Relaxed surfaces of TaRbNb2O8 (P2/c)

Miller indices refer to the conventional cell with roughly a = 11.2 Å, b = 5.7 Å, c = 5.0 Å, beta = 91.0°. A slab's termination, or an adsorbate's site, needn't be the most stable one. Unless it was free, the lattice is the bulk crystal's, which may come from another functional.

A (100) slab (4 Nb, 16 O, 2 Rb and 2 Ta atoms), relaxed in r2SCAN+rVV10:
24
Lattice="5.1174 0 0 0 5.9268 0 0 0 27.0336" pbc="T T F"
Rb 3.761 1.812 8.237
O 0.748 2.232 9.787
O 3.216 3.737 9.858
O 0.302 5.453 10.201
O 2.891 0.539 10.289
Nb 1.234 1.078 10.995
Nb 3.826 4.861 11.019
O 4.721 0.828 12.331
O 2.151 5.119 12.331
O 2.159 2.291 12.472
O 4.735 3.64 12.453
Ta 3.828 1.958 13.524
Ta 1.289 3.969 13.51
O 0.383 2.287 14.58
O 2.958 3.636 14.561
O 2.966 0.808 14.703
O 0.397 5.099 14.703
Nb 1.291 1.066 16.015
Nb 3.883 4.849 16.039
O 2.227 5.387 16.745
O 4.815 0.474 16.833
O 1.901 2.19 17.175
O 4.369 3.695 17.246
Rb 1.356 4.115 18.797

A (21-1) slab (16 Nb, 64 O, 8 Rb and 8 Ta atoms), relaxed in r2SCAN+rVV10:
96
Lattice="7.8304 0 0 1.1738 13.5422 0 0 0 28.6059" pbc="T T F"
O 1.645 11.702 7.509
O 5.719 3.194 8.433
O 3.215 2.818 8.652
O 2.604 5.277 8.722
O 5.049 5.985 8.741
O 6.939 12.566 8.826
O 7.831 6.228 8.932
Nb 8.894 12.514 8.928
O 2.513 0.024 9.06
Rb 2.581 9.109 9.051
O 7.914 1.043 9.179
Nb 4.353 4.52 9.307
Rb 6.221 8.382 9.306
Ta 1.963 1.865 9.517
O 4.743 10.861 9.56
O 0.676 3.415 9.666
Nb 5.23 12.546 9.66
Ta 6.647 2.503 9.844
Nb 1.187 5.453 9.912
O 1.428 11.373 10.242
O 5.349 1.371 10.598
O 5.895 4.112 10.707
O 1.807 7.086 10.849
O 3.284 4.65 11.128
O 2.439 1.853 11.284
O 5.331 12.81 11.489
O 7.138 7.82 11.833
O 4.438 8.282 11.847
O 8.158 5.218 11.904
O 7.508 2.491 11.998
Rb 3.469 10.956 12.444
Nb 4.587 1.053 12.487
O 1.835 13.328 12.473
Ta 6.734 4.221 12.573
Nb 1.125 7.383 12.589
Rb 7.703 11.256 12.599
O 5.337 5.654 12.813
Nb 1.194 1.373 12.931
O 4.822 3.063 12.891
O 1.616 9.013 12.898
Ta 3.489 4.543 12.996
Nb 5.631 7.694 12.971
O 5.812 0.319 13.457
O 3.024 0.814 13.517
O 2.63 6.261 13.536
O 2.068 3.515 13.671
O 6.096 9.414 13.875
O 7.619 6.97 14.181
O 6.98 4.055 14.425
O 0.673 1.612 14.731
O 4.701 7.51 14.935
O 4.139 4.764 15.07
O 3.745 10.211 15.088
O 0.957 10.707 15.149
Nb 1.138 3.331 15.634
Ta 3.28 6.482 15.61
O 5.153 2.012 15.708
O 1.947 7.963 15.715
Nb 5.575 9.652 15.675
O 1.432 5.372 15.793
Nb 5.644 3.642 16.017
Ta 7.865 6.804 16.033
Rb 8.07 13.311 16.007
Nb 2.182 9.972 16.119
O 6.108 11.24 16.133
Rb 3.3 0.069 16.162
O 7.092 8.535 16.608
O 6.441 5.807 16.702
O 2.331 2.744 16.759
O 7.461 3.205 16.773
O 2.612 11.757 17.117
O 4.33 9.172 17.322
O 3.485 6.375 17.478
O 4.962 3.939 17.757
O 0.874 6.913 17.899
O 1.421 9.654 18.008
O 6.515 13.194 18.364
Nb 5.582 5.572 18.693
Ta 7.953 8.522 18.762
O 6.093 7.61 18.94
Nb 2.713 12.022 18.946
O 2.026 0.164 19.046
Ta 4.806 9.16 19.089
Rb 0.548 2.644 19.3
Nb 2.416 6.506 19.299
O 6.685 9.982 19.426
O 4.256 11.001 19.546
Rb 4.188 1.917 19.555
O 6.769 4.797 19.674
Nb 6.879 12.054 19.678
O 8.834 12.001 19.78
O 1.72 5.04 19.865
O 4.165 5.749 19.883
O 3.554 8.207 19.954
O 1.05 7.831 20.173
O 6.298 12.865 21.097

A (010) slab (8 Nb, 32 O, 4 Rb and 4 Ta atoms), relaxed in r2SCAN+rVV10:
48
Lattice="5.1174 0 0 0.0494 11.1336 0 0 0 26.3983" pbc="T T F"
O 3.409 3.546 7.936
O 4.316 7.588 7.936
O 5.108 1.106 8.066
Rb 1.304 5.567 8.086
O 2.618 10.028 8.066
Ta 1.279 0 8.837
Nb 4.01 2.496 9.181
Nb 3.716 8.638 9.181
O 2.396 1.217 9.675
O 0.212 9.917 9.675
O 0.461 3.367 9.766
O 2.147 7.767 9.766
O 3.03 3.328 10.754
O 4.695 7.806 10.754
O 4.866 1.165 11.046
O 2.859 9.969 11.046
Nb 1.415 2.589 11.349
Nb 1.193 8.545 11.349
Rb 3.863 5.567 11.885
Ta 3.838 0 12.141
O 0.839 3.738 12.506
O 1.769 7.395 12.506
O 2.226 1.077 12.577
O 0.382 10.056 12.577
O 4.784 1.077 13.822
O 2.941 10.056 13.822
O 3.398 3.738 13.892
O 4.327 7.395 13.892
Ta 1.279 0 14.258
Rb 1.304 5.567 14.514
Nb 3.973 2.589 15.049
Nb 3.752 8.545 15.049
O 2.307 1.165 15.352
O 0.301 9.969 15.352
O 0.472 3.328 15.644
O 2.136 7.806 15.644
O 3.019 3.367 16.632
O 4.706 7.767 16.632
O 4.955 1.217 16.723
O 2.771 9.917 16.723
Nb 1.451 2.496 17.217
Nb 1.157 8.638 17.217
Ta 3.838 0 17.561
O 2.549 1.106 18.332
Rb 3.863 5.567 18.313
O 0.059 10.028 18.332
O 0.851 3.546 18.462
O 1.757 7.588 18.462

A (100) slab (8 Nb, 32 O, 4 Rb and 4 Ta atoms), relaxed in r2SCAN+rVV10 with the first 26 atoms held:
48
Lattice="5.1174 0 0 0 5.9268 0 0 0 38.1671" pbc="T T F"
Ta 3.838 1.957 13.517
Ta 1.279 3.97 13.517
O 0.392 2.286 14.568
O 2.951 3.641 14.568
O 2.966 0.82 14.708
O 0.407 5.106 14.708
Nb 1.313 1.085 16.029
Nb 3.871 4.841 16.029
O 4.826 0.478 16.809
O 2.267 5.448 16.809
O 1.839 2.257 17.19
O 4.398 3.67 17.19
Rb 3.813 1.629 19.084
Rb 1.255 4.298 19.084
O 0.67 2.257 20.977
O 3.229 3.67 20.977
O 2.801 0.478 21.358
O 0.242 5.448 21.358
Nb 1.197 1.085 22.138
Nb 3.755 4.841 22.138
O 4.661 0.82 23.459
O 2.102 5.106 23.459
O 2.117 2.286 23.599
O 4.676 3.641 23.599
Ta 3.789 1.957 24.65
Ta 1.23 3.97 24.65
Rb 3.783 1.798 8.238
O 0.748 2.229 9.802
O 3.218 3.73 9.849
O 0.301 5.449 10.203
O 2.891 0.532 10.285
Nb 1.239 1.071 11.002
Nb 3.822 4.854 11.013
O 4.72 0.816 12.333
O 2.149 5.11 12.329
O 2.166 2.287 12.47
O 4.727 3.637 12.458
O 0.341 2.29 25.709
O 2.902 3.64 25.697
O 2.919 0.816 25.838
O 0.348 5.111 25.834
Nb 1.246 1.073 27.154
Nb 3.829 4.856 27.166
O 2.177 5.395 27.882
O 4.767 0.478 27.964
O 1.85 2.197 28.318
O 4.32 3.697 28.366
Rb 1.285 4.129 29.93
